Relaxed surfaces of AgCON (P21/m)

Miller indices refer to the conventional cell with roughly a = 3.4 Å, b = 6.4 Å, c = 5.5 Å, beta = 90.0°. A slab's termination, or an adsorbate's site, needn't be the most stable one. Unless it was free, the lattice is the bulk crystal's, which may come from another functional.

A (101) slab (8 Ag, 8 C, 8 N and 8 O atoms), relaxed in r2SCAN+rVV10:
32
Lattice="6.1128 0 0 0 6.3125 0 0 0 29.2548" pbc="T T F"
O 4.585 2.266 7.249
C 4.585 1.583 8.198
N 4.585 0.876 9.184
O 4.585 3.969 10.185
Ag 0.016 0.061 10.324
Ag 3.04 0.061 10.324
C 4.585 3.2 11.082
N 1.528 5.407 11.398
N 4.585 2.412 11.991
C 1.528 4.694 12.36
Ag 0.002 1.523 13.128
Ag 3.055 1.523 13.128
O 4.585 5.38 13.097
O 1.528 3.981 13.312
C 4.585 4.63 14.017
N 1.528 0.692 14.321
N 4.585 3.858 14.933
C 1.528 6.232 15.237
O 4.585 0.569 15.943
Ag 3.058 3.027 16.126
Ag 6.111 3.027 16.126
O 1.528 5.482 16.158
C 4.585 6.168 16.895
N 1.528 2.137 17.263
N 4.585 5.456 17.856
C 1.528 1.35 18.173
Ag 3.072 4.488 18.931
Ag 6.097 4.488 18.931
O 1.528 0.581 19.07
N 1.528 3.673 20.071
C 1.528 2.966 21.056
O 1.528 2.284 22.006

A (001) slab (6 Ag, 6 C, 6 N and 6 O atoms), relaxed in r2SCAN+rVV10:
24
Lattice="3.2745 0 0 0 6.1128 0 0 0 32.5167" pbc="T T F"
O 1.645 1.528 7.256
C 2.11 1.528 8.327
N 2.54 1.528 9.465
Ag 0.039 3.07 10.651
Ag 0.039 6.099 10.651
N 0.759 4.585 11.919
O 1.997 1.528 12.783
C 1.205 4.585 13.03
C 2.457 1.528 13.878
O 1.673 4.585 14.122
N 2.896 1.528 14.993
Ag 0.351 0 16.258
Ag 0.351 3.056 16.258
N 1.08 4.585 17.523
O 2.303 1.528 18.394
C 1.519 4.585 18.639
C 2.771 1.528 19.486
O 1.98 4.585 19.734
N 3.217 1.528 20.598
Ag 0.663 0.014 21.865
Ag 0.663 3.043 21.865
N 1.436 4.585 23.052
C 1.866 4.585 24.19
O 2.331 4.585 25.26
